Relaxed point defects in Ba3Pt8K (R3m)

Each is one defect in a periodic cell, named by the atoms that it adds and removes. Nearby atoms may have rearranged, and its site needn't be the most stable one. Unless it was free, the lattice is the bulk crystal's, which may come from another functional.

One Ba vacancy (Ba11K4Pt32), relaxed in r2SCAN:
47
Lattice="11.2204 0 0 -5.6102 9.7171 0 22.4407 -12.9562 9.1657" pbc="T T T"
Ba 11.22 0 0.223
Pt 7.015 -2.428 1.774
Pt 9.821 -2.441 1.774
Pt 12.62 -2.441 1.774
Pt 15.426 -2.428 1.774
Pt 8.407 0.008 1.774
Pt 14.034 0.008 1.774
Pt 4.214 2.433 1.778
Pt 7.007 2.433 1.778
Pt 9.806 2.432 1.774
Pt 12.634 2.432 1.774
Pt 5.61 4.852 1.778
Pt 11.22 4.856 1.774
Ba 14.061 -4.838 3.504
Ba 19.6 -4.838 3.504
Ba 16.831 -0.041 3.504
Pt 11.22 -3.255 4.06
Pt 16.831 -3.239 4.083
Pt 8.401 1.628 4.06
Pt 14.039 1.628 4.06
Ba 8.649 -1.484 4.621
Ba 13.791 -1.484 4.621
Ba 11.22 2.969 4.621
Ba 22.441 -6.478 4.732
Pt 18.227 -8.911 6.392
Pt 21.045 -8.92 6.36
Pt 23.837 -8.92 6.36
Pt 26.654 -8.911 6.392
Pt 19.628 -6.466 6.36
Pt 25.254 -6.466 6.36
Pt 15.437 -4.044 6.354
Pt 18.224 -4.044 6.354
Pt 21.024 -4.048 6.36
Pt 23.857 -4.048 6.36
Pt 16.831 -1.63 6.354
Pt 22.441 -1.613 6.392
K 25.217 -11.353 8.07
K 30.885 -11.353 8.07
K 22.441 -6.478 8.098
K 28.051 -6.445 8.07
Pt 22.441 -9.725 8.642
Pt 19.629 -4.855 8.642
Pt 25.252 -4.855 8.642
Pt 28.051 -9.717 8.664
Ba 19.63 -8.101 9.146
Ba 25.251 -8.101 9.146
Ba 22.441 -3.233 9.146
